Relaxed structures from a DFT study of these cases:
- an O vacancy near the interface of amorphous Al2O3 on amorphous InGa3Zn2O8
- an O vacancy with added 2 H near the interface of amorphous Al2O3 on amorphous InGa3Zn2O8

They can include metastable forms and reference structures, such as a clean host or a free molecule. Learned potentials proposed many of the starting structures, and made any amorphous part.

A periodic cell (Al52Ga30H2In10O157Zn20, charge +4), relaxed in r2SCAN:
271
Lattice="11 0 0 0 11 0 0 0 25.3497" pbc="T T T"
Ga 8.337 3.908 0.215
O 7.912 9.442 0.198
O 0.305 9.919 0.277
O 5.519 7.181 0.402
In 2.533 3.914 0.466
Zn 7.628 0.401 0.715
Zn 3.671 0.676 0.722
Ga 5.557 5.269 0.936
Ga 9.616 9.118 0.921
Ga 3.465 7.356 0.977
O 8.954 5.476 1.054
O 5.927 3.277 1.216
O 3.703 5.481 1.162
O 1.552 7.741 1.172
In 0.009 6.208 1.254
O 9.052 2.807 1.547
O 3.087 2.311 1.683
Zn 10.979 2.869 1.708
O 3.336 10.083 1.718
O 0.442 0.998 1.786
Zn 1.482 9.701 1.898
O 9.028 10.589 2.118
O 6.308 0.415 2.167
O 0.843 4.47 2.291
O 9.875 7.806 2.299
Ga 6.07 2.15 2.636
Zn 8.281 6.422 2.646
O 3.991 7.811 2.748
O 6.035 5.59 2.755
O 7.239 8.046 2.892
Ga 10.34 0.379 3.152
Zn 8.774 3.639 3.206
Ga 5.661 7.342 3.391
Ga 3.898 9.868 3.438
In 7.313 10.035 3.406
Ga 2.861 2.025 3.457
O 0.408 9.828 3.591
O 0.957 6.731 3.809
O 7.326 2.512 3.938
O 4.678 2.597 3.872
Zn 4.791 4.635 3.859
Ga 10.713 8.076 3.937
Ga 1.288 4.836 4.046
O 2.935 0.358 4.127
O 8.814 5.258 4.148
O 10.02 1.855 4.253
Zn 2.798 7.15 4.251
O 5.472 9.731 4.372
O 1.77 2.96 4.562
O 3.127 5.242 4.663
O 8.63 10.683 4.916
O 2.999 8.9 5.003
Zn 1.662 10.348 5.096
Ga 8.315 1.524 5.19
O 5.277 7.228 5.199
Ga 5.467 2.502 5.588
O 5.926 4.311 5.601
O 10.034 8 5.613
Zn 10.735 2.909 5.786
O 0.512 4.725 5.772
In 7.907 4.9 5.981
Ga 4.654 8.845 5.968
O 6.65 1.209 6.127
Zn 4.875 5.871 6.429
O 8.775 2.872 6.465
In 2.43 3.893 6.492
Zn 10.723 6.323 6.567
In 9.049 9.535 6.648
O 0.613 10.316 6.655
O 4.036 2.474 6.762
O 4.528 10.442 6.98
O 7.027 9.143 7.226
Ga 6.311 10.829 7.337
O 0.912 2.529 7.409
O 9.125 5.71 7.393
O 1.279 7.033 7.491
Zn 1.448 0.676 7.686
O 3.625 5.107 7.727
O 4.197 8.025 7.741
Ga 0.874 8.767 7.695
O 6.305 6.002 7.786
O 8.739 0.236 8.011
In 7.941 2.211 8.428
O 10.12 8.879 8.391
Ga 4.372 1.865 8.464
Ga 3.815 9.765 8.633
O 6.036 1.096 8.714
Zn 2.844 6.758 8.653
In 6.115 7.83 8.819
O 3.049 0.683 8.856
Ga 5.208 4.775 8.912
Zn 8.046 5.367 8.905
O 2.029 9.374 8.951
Ga 0.175 2.776 9.121
O 6.84 3.853 9.054
O 9.48 3.225 9.539
O 0.151 0.879 9.57
O 4.299 3.24 9.696
O 5.356 9.6 9.731
Ga 9.502 10.951 9.719
Ga 9.576 7.911 9.803
O 1.39 3.94 9.868
O 7.875 7.174 9.867
O 4.738 6.265 9.965
Zn 1.741 10.998 10.264
Zn 6.246 0.168 10.546
O 8.12 0.962 10.516
Ga 2.856 3.257 10.778
O 10.249 6.529 10.766
O 2.183 6.873 10.779
O 9.734 9.471 10.921
In 0.77 5.324 11.394
O 2.703 9.85 11.393
O 2.313 1.686 11.553
In 8.978 2.63 11.595
Ga 4.016 6.362 11.64
Zn 8.536 6.263 11.654
O 7.906 4.49 11.915
O 5.204 0.886 12.022
O 3.027 4.679 12.039
Ga 2.021 8.32 11.961
O 10.798 3.512 12.201
Zn 3.57 0.114 12.509
O 5.849 6.525 12.498
O 10.279 1.004 12.693
Ga 9.792 9.02 12.72
Al 6.522 4.919 12.847
Ga 1.036 1.441 12.877
O 8.419 7.753 12.918
O 3.463 7.6 12.951
O 5.401 3.61 13.149
O 0.509 8.213 13.11
Ga 6.038 1.887 13.263
O 7.854 1.889 13.328
Ga 6.672 8.096 13.46
O 0.283 5.525 13.584
O 1.961 0.052 13.677
Zn 3.562 3.893 13.694
O 6.528 9.903 13.706
Al 0.064 3.819 13.926
O 1.534 2.815 14.11
Ga 9.147 0.863 14.197
O 9.656 9.995 14.277
Al 0.599 6.988 14.443
O 7.125 5.357 14.48
Al 3.735 7.562 14.698
H 7.913 4.938 14.855
O 4.214 5.755 14.949
O 10.07 2.68 15.021
O 5.527 1.422 15.065
O 5.824 7.614 15.102
O 3.385 9.277 15.209
Al 6.449 10.825 15.181
O 2.126 6.86 15.282
Al 2.034 10.484 15.31
O 3.405 3.5 15.656
Al 5.83 5.85 15.666
O 10.395 7.319 15.682
O 8.067 0.373 15.802
Al 9.966 9.114 15.794
Al 1.831 2.673 15.928
O 1.054 4.448 15.927
Al 2.78 5.311 15.946
O 2.268 1.018 16.184
Al 4.901 2.665 16.25
O 0.613 9.777 16.169
O 8.352 8.428 16.26
O 8.861 4.932 16.402
Al 9.401 3.265 16.495
O 5.767 4.214 16.541
O 5.788 9.855 16.477
H 0.536 4.896 16.632
Al 8.957 6.744 16.614
Al 6.627 8.303 16.789
Al 4.163 9.341 16.817
O 7.826 2.678 17.053
O 6.987 6.387 17.064
O 4.406 7.651 17.202
Al 7.281 4.349 17.394
Al 7.935 0.968 17.507
O 2.936 10.17 17.644
O 4.408 1.909 17.739
O 2.931 5.372 17.707
O 1.624 2.726 17.846
Al 1.214 9.586 17.924
Al 2.793 0.968 18.035
O 10.114 3.281 18.104
O 1.659 7.853 18.19
O 9.504 0.713 18.339
Al 3.22 7.045 18.344
O 6.569 0.418 18.403
O 10.499 9.039 18.439
O 0.337 5.48 18.464
O 9.24 6.697 18.457
O 6.991 8.449 18.543
O 1.042 0.308 18.617
Al 0.002 1.821 18.639
Al 1.738 4.385 18.582
Al 7.379 6.751 18.927
Al 0.058 7.316 18.89
O 7.76 4.799 19.018
Al 9.671 4.849 18.997
Al 5.262 1.422 19.306
Al 9.638 10.243 19.418
Al 6.474 9.887 19.641
O 4.776 9.236 19.676
O 3.497 0.818 19.757
O 3.632 6.773 20.008
O 6.116 2.874 20.13
O 6.116 6.345 20.077
O 8.151 10.139 20.245
O 0.589 2.005 20.295
O 2.134 4.296 20.283
Al 1.13 0.213 20.521
O 2.055 9.669 20.473
Al 6.201 4.625 20.637
O 0.32 7.318 20.629
O 5.886 0.42 20.709
O 9.94 4.743 20.7
Al 3.788 10.235 20.789
Al 5.096 7.736 20.852
O 10.543 10.503 20.862
Al 3.14 5.542 21.127
Al 1.45 3.032 21.379
O 6.496 8.736 21.395
Al 6.772 1.76 21.516
O 4.535 4.532 21.51
Al 1.789 8.181 21.57
Al 0.206 5.804 21.678
O 8.419 2.425 21.93
O 3.661 8.517 21.887
Al 7.821 9.697 21.937
O 7.305 4.912 22.039
O 1.946 6.352 22.114
Al 8.975 4.259 22.175
O 1.205 0.436 22.289
O 2.804 2.457 22.353
O 0.558 4.057 22.45
O 4.046 10.985 22.508
Al 4.284 3.299 22.734
Al 10.757 10.27 22.656
O 9.844 6.022 22.804
O 5.176 6.723 22.791
O 9.261 9.099 22.753
O 7.311 0.218 22.852
O 5.769 2.386 22.865
O 0.91 8.871 23.031
Al 2.64 0.827 23.126
Al 6.614 5.891 23.37
Al 8.685 1.585 23.506
Al 4.31 8.108 23.479
Al 5.546 10.973 23.501
Al 9.341 7.503 23.574
O 10.117 0.578 23.899
O 9.367 3.657 23.925
O 7.64 7.204 23.98
Al 0.121 3.975 24.134
O 5.556 9.272 24.054
O 4.172 3.535 24.461
O 2.988 8.049 24.608
O 6.651 4.68 24.735
O 2.211 0.533 24.758
Al 5.811 2.648 24.81
Al 1.152 8.412 24.784
O 5.224 0.929 24.942
O 7.616 2.013 24.874
O 0.991 5.205 25.004
O 10.373 7.72 24.988
Al 6.689 8.304 25.035
O 0.663 2.617 25.105
Al 0.515 0.772 25.283

A periodic cell (Al52Ga30H2In10O157Zn20, charge +4), relaxed in r2SCAN:
271
Lattice="11 0 0 0 11 0 0 0 25.3497" pbc="T T T"
O 7.888 9.412 0.206
Ga 8.292 3.978 0.325
O 5.463 7.113 0.342
O 0.302 9.927 0.297
In 2.496 3.873 0.481
Zn 7.62 0.363 0.668
Zn 3.695 0.663 0.728
Ga 5.506 5.211 0.922
Ga 3.425 7.304 0.972
Ga 9.594 9.106 0.962
O 8.934 5.533 1.138
O 5.925 3.235 1.193
O 3.661 5.436 1.186
O 1.531 7.74 1.209
In 0.002 6.208 1.335
O 3.083 2.285 1.682
O 8.939 2.895 1.686
O 3.304 10.08 1.706
O 0.399 1.018 1.811
Zn 10.866 2.872 1.783
Zn 1.457 9.69 1.93
O 6.265 0.374 2.094
O 9.005 10.594 2.101
O 0.808 4.441 2.324
O 9.844 7.811 2.368
Ga 6.038 2.095 2.606
O 6.023 5.544 2.717
O 3.985 7.799 2.7
Zn 8.291 6.423 2.809
O 7.188 8.043 2.81
Ga 10.306 0.355 3.177
Ga 5.641 7.292 3.331
Zn 8.593 3.734 3.368
Ga 3.868 9.876 3.419
In 7.272 10.023 3.363
Ga 2.834 2.007 3.452
O 0.371 9.806 3.61
O 4.655 2.549 3.846
Zn 4.795 4.582 3.838
O 0.934 6.703 3.785
O 7.251 2.412 3.963
Ga 10.705 8.05 4
O 2.868 0.34 4.114
Ga 1.274 4.821 4.076
Zn 2.788 7.134 4.179
O 10.011 1.827 4.28
O 8.631 5.295 4.399
O 5.441 9.788 4.35
O 1.756 2.949 4.564
O 3.126 5.235 4.628
O 2.969 8.885 4.937
O 8.608 10.653 4.862
O 5.247 7.233 5.124
Zn 1.632 10.32 5.113
Ga 8.322 1.499 5.201
Ga 5.5 2.479 5.548
O 5.889 4.285 5.571
O 10.017 7.912 5.671
Zn 10.682 2.92 5.807
O 0.497 4.705 5.803
Ga 4.633 8.846 5.9
O 6.682 1.221 6.207
Zn 4.723 5.843 6.284
In 7.756 4.982 6.381
O 8.773 2.876 6.465
In 2.42 3.781 6.478
In 8.997 9.488 6.585
O 0.525 10.241 6.632
O 4.057 2.402 6.723
Zn 10.62 6.195 6.715
O 4.484 10.446 6.922
O 6.959 9.116 7.096
Ga 6.256 10.792 7.327
O 0.898 2.458 7.408
O 6.205 6.026 7.593
O 1.185 6.972 7.584
O 4.108 8.02 7.616
Zn 1.42 0.575 7.668
O 3.582 5.039 7.654
Ga 0.763 8.704 7.71
O 9.102 5.709 7.775
O 8.727 0.176 7.929
In 7.902 2.106 8.32
Ga 4.383 1.83 8.437
O 9.987 8.849 8.417
Zn 2.848 6.7 8.575
In 6.053 7.805 8.641
Ga 3.748 9.739 8.55
O 6.927 3.89 8.747
O 3.032 0.674 8.816
O 6.032 1.031 8.756
Ga 5.261 4.782 8.785
O 1.96 9.394 8.879
Ga 0.168 2.626 9.117
O 0.138 0.746 9.522
O 9.45 2.989 9.562
O 4.331 3.251 9.625
Zn 8.57 4.872 9.554
O 5.28 9.541 9.616
Ga 9.545 10.677 9.572
O 4.615 6.273 9.791
Ga 9.447 7.706 9.774
O 1.268 3.801 10.008
O 7.629 7.56 9.991
Zn 1.755 10.962 10.252
O 8.18 0.574 10.542
O 9.93 6.127 10.509
Zn 6.279 10.961 10.517
Ga 2.884 3.225 10.724
O 2.103 6.822 10.74
O 9.933 9.263 10.855
In 0.673 5.407 11.323
O 2.721 9.793 11.337
O 2.46 1.6 11.484
Ga 4.005 6.184 11.542
In 8.937 2.227 11.601
O 7.938 4.132 11.608
Zn 7.137 7.107 11.749
Ga 2.069 8.261 11.923
O 3.064 4.586 12
O 5.472 0.414 12.217
O 5.757 5.899 12.206
O 10.414 3.761 12.348
H 9.606 4.336 12.289
Zn 3.708 10.934 12.469
Ga 9.862 9.043 12.65
O 10.481 1.061 12.687
Al 6.612 4.436 12.674
O 3.572 7.543 12.824
Ga 1.255 1.343 12.868
O 8.191 8.141 12.974
O 5.506 3.158 13.142
O 0.545 8.231 13.051
O 8.022 1.837 13.505
O 0.423 5.625 13.53
Ga 6.227 1.391 13.568
Zn 3.699 3.622 13.572
O 2.14 10.984 13.679
O 1.729 2.857 13.891
Al 0.284 3.929 13.995
O 7.201 5.254 14.23
O 9.615 10.027 14.151
Ga 9.439 0.983 14.355
Ga 7.349 8.918 14.401
Al 0.585 7.107 14.466
H 8.062 5.024 14.613
Al 3.803 7.561 14.578
O 6.824 10.636 14.597
O 10.393 2.65 14.992
O 4.292 5.845 14.982
O 5.916 7.756 15.049
O 2.15 6.903 15.217
O 3.45 9.229 15.218
O 5.399 1.564 15.303
Al 2.164 10.52 15.349
Al 5.982 5.878 15.45
O 3.401 3.617 15.627
O 10.365 7.639 15.634
Al 1.851 2.72 15.842
O 0.93 4.333 15.844
Al 2.74 5.346 15.871
Al 9.937 9.55 15.865
Al 6.229 0.254 16.143
O 2.362 1.1 16.126
O 8.194 8.599 16.149
O 0.7 9.892 16.141
O 9.228 0.286 16.169
O 9.107 5.173 16.215
Al 4.874 2.894 16.325
Al 10.066 3.68 16.402
O 5.981 4.251 16.427
Al 9.011 6.949 16.568
O 8.438 2.874 16.748
O 7.081 6.426 16.915
Al 6.417 8.199 16.918
Al 4.045 9.229 16.888
O 5.649 9.811 16.869
Al 7.598 4.376 17.102
O 4.454 7.591 17.294
Al 8.472 1.279 17.428
O 2.825 5.385 17.645
O 2.916 10.26 17.589
O 6.788 0.961 17.675
O 4.383 2.089 17.79
O 1.698 2.705 17.854
Al 1.208 9.692 17.895
Al 2.809 1.073 18.038
O 10.42 3.497 18.171
O 1.687 7.97 18.222
Al 3.172 6.992 18.347
O 9.249 6.844 18.418
O 10.491 9.195 18.408
Al 1.574 4.422 18.489
O 0.365 5.702 18.637
O 6.958 8.311 18.599
O 1.079 0.363 18.673
Al 0.114 1.923 18.733
O 9.556 0.972 18.758
O 7.912 4.8 18.787
Al 7.401 6.613 18.877
Al 0.049 7.467 18.932
Al 9.73 4.995 19.003
Al 5.33 1.531 19.21
Al 9.649 10.331 19.497
O 3.628 0.79 19.713
O 4.754 9.145 19.738
Al 6.48 9.606 19.792
O 3.634 6.714 20
O 6.14 6.236 20.064
O 6.149 2.887 20.164
O 2.07 4.275 20.218
O 8.188 9.904 20.234
O 6.183 0.406 20.286
O 0.628 1.993 20.403
O 2.031 9.691 20.501
Al 1.089 0.217 20.592
Al 6.102 4.582 20.739
O 9.873 4.843 20.722
O 0.234 7.461 20.695
Al 3.745 10.21 20.732
Al 5.052 7.621 20.913
O 10.514 10.512 20.966
Al 3.048 5.498 21.072
Al 1.457 3.085 21.411
O 6.473 8.667 21.433
Al 6.837 1.673 21.501
O 4.448 4.517 21.53
Al 1.746 8.204 21.611
Al 0.137 5.876 21.667
O 3.608 8.471 21.923
O 8.454 2.434 21.972
Al 7.834 9.632 21.965
O 7.272 4.897 22.082
O 1.883 6.344 22.063
Al 8.958 4.294 22.185
O 4.098 0.001 22.407
O 1.226 0.378 22.356
O 2.785 2.454 22.384
O 0.505 4.078 22.462
O 7.161 0.146 22.7
Al 10.749 10.275 22.742
O 5.782 2.389 22.816
Al 4.277 3.275 22.752
O 5.171 6.698 22.761
O 9.821 6.022 22.87
O 9.247 9.11 22.852
Al 2.677 0.807 23.126
O 0.881 8.854 23.09
Al 6.602 5.888 23.405
Al 4.275 8.05 23.503
Al 5.53 10.904 23.487
Al 8.858 1.823 23.605
Al 9.323 7.505 23.645
O 10.139 0.63 23.953
O 9.357 3.659 23.988
O 7.616 7.201 24.004
O 5.506 9.227 24.082
Al 0.121 4.031 24.161
O 4.193 3.533 24.474
O 2.945 7.987 24.618
O 2.233 0.566 24.767
Al 5.832 2.609 24.778
O 6.668 4.67 24.757
Al 1.125 8.396 24.83
O 5.202 0.907 24.886
O 7.627 1.976 24.872
O 0.987 5.245 25.043
O 0.638 2.655 25.144
O 10.349 7.716 25.058
Al 6.652 8.277 25.074
Al 0.54 0.793 25.321

A periodic cell (Al52Ga30H2In10O157Zn20, charge +2), relaxed in r2SCAN:
271
Lattice="11 0 0 0 11 0 0 0 25.3497" pbc="T T T"
Ga 8.375 3.898 0.229
O 7.88 9.387 0.227
O 0.305 9.914 0.284
In 2.53 3.91 0.434
Zn 7.568 0.338 0.708
Zn 3.634 0.691 0.697
O 5.617 7.195 0.702
Ga 9.603 9.103 0.926
Ga 5.558 5.236 0.958
Ga 3.462 7.344 1.002
O 8.96 5.463 1.148
O 5.813 3.201 1.21
O 3.702 5.471 1.171
O 1.537 7.732 1.202
In 10.994 6.2 1.251
O 8.99 2.823 1.621
O 3.014 2.306 1.683
Zn 10.935 2.883 1.692
O 3.316 10.113 1.735
O 0.388 1.004 1.765
Zn 1.467 9.708 1.897
O 8.998 10.564 2.138
O 6.278 0.359 2.18
O 0.791 4.476 2.329
O 9.876 7.805 2.328
Ga 6.042 2.101 2.621
Zn 8.314 6.418 2.743
O 6.028 5.512 2.796
O 3.957 7.827 2.78
Ga 10.31 0.391 3.142
O 7.269 8.005 3.099
Zn 8.679 3.7 3.262
Ga 5.64 7.283 3.334
Ga 2.823 2.016 3.456
Ga 3.877 9.879 3.452
In 7.297 10.019 3.454
O 0.39 9.842 3.597
O 4.65 2.552 3.868
Zn 4.769 4.582 3.876
O 0.957 6.732 3.886
O 7.277 2.464 3.954
Ga 10.72 8.087 3.955
O 2.886 0.355 4.143
Ga 1.27 4.829 4.073
O 10.021 1.847 4.285
O 8.742 5.261 4.296
Zn 2.808 7.145 4.293
O 5.437 9.796 4.417
O 1.753 2.955 4.582
O 3.117 5.22 4.68
O 8.631 10.689 4.944
O 2.966 8.911 5.038
Zn 1.615 10.339 5.109
Ga 8.326 1.539 5.205
O 5.193 7.229 5.167
Ga 5.496 2.471 5.557
O 5.912 4.278 5.615
O 10.076 8.03 5.652
Zn 10.733 2.914 5.82
O 0.532 4.716 5.827
Ga 4.633 8.857 5.962
O 6.679 1.205 6.169
In 7.829 5.007 6.182
Zn 4.833 5.852 6.395
O 8.776 2.902 6.488
In 2.459 3.873 6.505
Zn 10.751 6.337 6.57
O 4.05 2.431 6.737
In 9.104 9.573 6.677
O 0.616 10.316 6.708
O 4.533 10.444 7.01
O 7.08 9.165 7.225
O 0.965 2.476 7.424
Ga 6.313 10.821 7.365
O 9.173 5.808 7.49
O 1.294 7.049 7.546
Zn 1.58 0.641 7.678
O 3.665 5.081 7.743
O 6.329 5.993 7.671
O 4.228 8.035 7.769
Ga 0.87 8.772 7.771
O 8.831 0.262 8.055
Ga 4.431 1.901 8.447
In 7.999 2.21 8.421
O 10.121 8.908 8.477
Zn 2.906 6.715 8.61
O 6.1 1.137 8.723
Ga 3.863 9.762 8.679
In 6.189 7.818 8.761
O 3.118 0.727 8.898
Ga 5.441 4.812 8.937
O 2.055 9.44 8.969
O 7.113 3.97 9.132
Ga 0.346 2.721 9.175
Zn 8.779 5.093 9.198
O 9.626 3.216 9.5
O 0.216 0.878 9.711
O 4.474 3.279 9.669
O 5.448 9.65 9.687
Ga 9.578 10.912 9.748
O 1.573 3.952 9.818
Ga 9.521 7.906 9.876
O 4.878 6.292 9.962
O 7.783 7.373 10.015
Zn 1.847 0.006 10.33
O 10.055 6.231 10.418
Zn 6.27 0.209 10.561
O 8.183 0.958 10.558
Ga 3.035 3.296 10.793
O 2.253 6.868 10.766
O 9.825 9.458 10.981
In 0.745 5.36 11.215
O 2.94 9.842 11.369
O 2.393 1.744 11.541
In 9.103 2.573 11.583
Ga 4.075 6.36 11.597
Zn 8.023 6.311 11.67
O 5.263 1.028 12.039
O 10.963 3.457 12.023
O 3.401 4.63 12.049
Ga 2.181 8.35 11.979
O 8.243 4.465 12.169
O 6.054 6.766 12.446
Zn 3.587 0.241 12.52
O 10.217 1.042 12.783
Ga 0.995 1.6 12.806
Ga 9.861 9.096 12.812
O 3.531 7.504 12.997
O 8.491 7.82 12.955
O 0.611 8.296 13.021
H 6.098 6.053 13.1
O 0.477 5.598 13.321
Ga 6.102 1.881 13.373
O 1.895 0.107 13.532
O 7.962 2.132 13.609
O 5.944 3.713 13.616
Ga 6.807 8.278 13.6
Al 7.773 4.05 13.811
Al 10.878 4.003 13.774
Zn 4.066 4.168 13.756
O 6.594 10.066 13.77
O 1.209 2.846 14.13
Al 0.659 7.016 14.29
Ga 9.27 0.852 14.416
O 9.677 9.986 14.41
O 7.517 5.576 14.768
Al 3.751 7.518 14.832
O 4.232 5.713 15.028
O 5.5 1.388 15.107
O 5.809 7.606 15.072
O 3.362 9.313 15.106
O 2.092 6.779 15.231
Al 2.014 10.508 15.157
Al 6.448 10.863 15.316
O 10.334 7.294 15.379
O 3.321 3.452 15.52
Al 5.891 5.789 15.682
O 10.5 1.769 15.84
Al 1.661 2.583 15.849
Al 8.753 6.526 15.765
O 8.056 0.38 15.891
Al 2.571 5.17 15.898
Al 9.968 9.009 15.961
O 2.35 0.982 16.061
O 8.268 8.258 16.069
O 0.659 9.748 16.066
Al 4.831 2.701 16.199
O 0.878 4.258 16.167
Al 9.921 3.609 16.442
H 10.465 1.062 16.509
O 5.88 4.121 16.491
O 5.752 9.808 16.506
Al 6.621 8.243 16.77
Al 4.089 9.376 16.753
O 8.196 2.857 16.937
O 9.055 5.171 16.88
O 4.117 7.649 16.982
O 6.788 6.389 17.162
Al 7.412 4.39 17.379
Al 8.025 1.203 17.488
O 2.732 5.331 17.629
O 4.396 1.951 17.686
O 2.929 10.209 17.651
O 1.641 2.542 17.832
Al 1.191 9.638 17.803
Al 2.773 1.025 17.97
O 10.281 9.121 18.115
O 10.383 3.448 18.241
Al 2.971 7.004 18.17
O 1.493 7.959 18.206
O 6.623 0.603 18.341
Al 1.305 4.364 18.285
O 9.509 0.822 18.402
O 6.949 8.541 18.486
O 0.983 0.231 18.634
O 0.21 5.728 18.567
Al 0.049 1.849 18.69
Al 9.574 5.06 19.016
Al 7.359 6.841 18.96
Al 10.861 7.43 18.964
O 7.637 4.778 19.083
O 9.103 6.865 19.081
Al 5.237 1.544 19.241
Al 9.592 10.273 19.351
Al 6.475 10.03 19.477
O 4.784 9.356 19.599
O 3.492 0.93 19.697
O 3.569 6.821 19.789
O 6.084 2.899 20.137
O 1.982 4.27 20.054
O 6.058 6.429 20.086
O 8.102 10.163 20.222
O 0.583 1.907 20.355
Al 1.114 0.148 20.533
Al 6.232 4.689 20.549
O 5.808 0.45 20.639
Al 5.005 7.841 20.615
O 2.201 9.728 20.587
O 9.91 4.7 20.713
O 0.305 7.483 20.678
Al 3.882 10.448 20.701
Al 3.051 5.503 20.822
O 10.556 10.342 20.794
Al 1.447 3.078 21.276
O 4.471 4.591 21.379
O 6.396 8.677 21.449
Al 6.687 1.798 21.506
Al 1.84 8.154 21.549
Al 0.173 5.83 21.585
O 1.938 6.274 21.945
O 3.723 8.249 21.88
Al 7.75 9.621 21.887
O 8.365 2.362 21.967
O 7.288 4.891 22.033
Al 8.962 4.215 22.16
O 1.142 0.374 22.317
O 2.803 2.454 22.27
O 0.571 4.037 22.424
O 4.027 10.94 22.498
Al 10.739 10.183 22.624
Al 4.24 3.404 22.679
O 9.209 9.071 22.731
O 7.22 0.14 22.84
O 9.889 6.04 22.796
O 5.731 2.468 22.852
O 0.919 8.816 23.047
Al 2.606 0.836 23.076
Al 6.671 5.779 23.449
O 5.102 6.407 23.374
Al 8.576 1.409 23.478
Al 4.306 7.921 23.486
Al 5.491 10.825 23.531
Al 9.345 7.486 23.564
O 10.058 0.498 23.889
O 9.348 3.746 23.94
O 7.669 7.131 24.033
Al 0.111 3.997 24.089
O 5.51 9.146 24.097
O 4.129 3.507 24.437
O 2.986 8.033 24.644
O 2.19 0.579 24.729
Al 5.782 2.613 24.776
O 6.711 4.592 24.826
Al 1.153 8.396 24.795
O 5.206 0.875 24.914
O 7.607 1.941 24.875
O 0.991 5.197 25.013
O 10.356 7.721 25.006
O 0.587 2.622 25.095
Al 6.675 8.211 25.067
Al 0.478 0.773 25.245
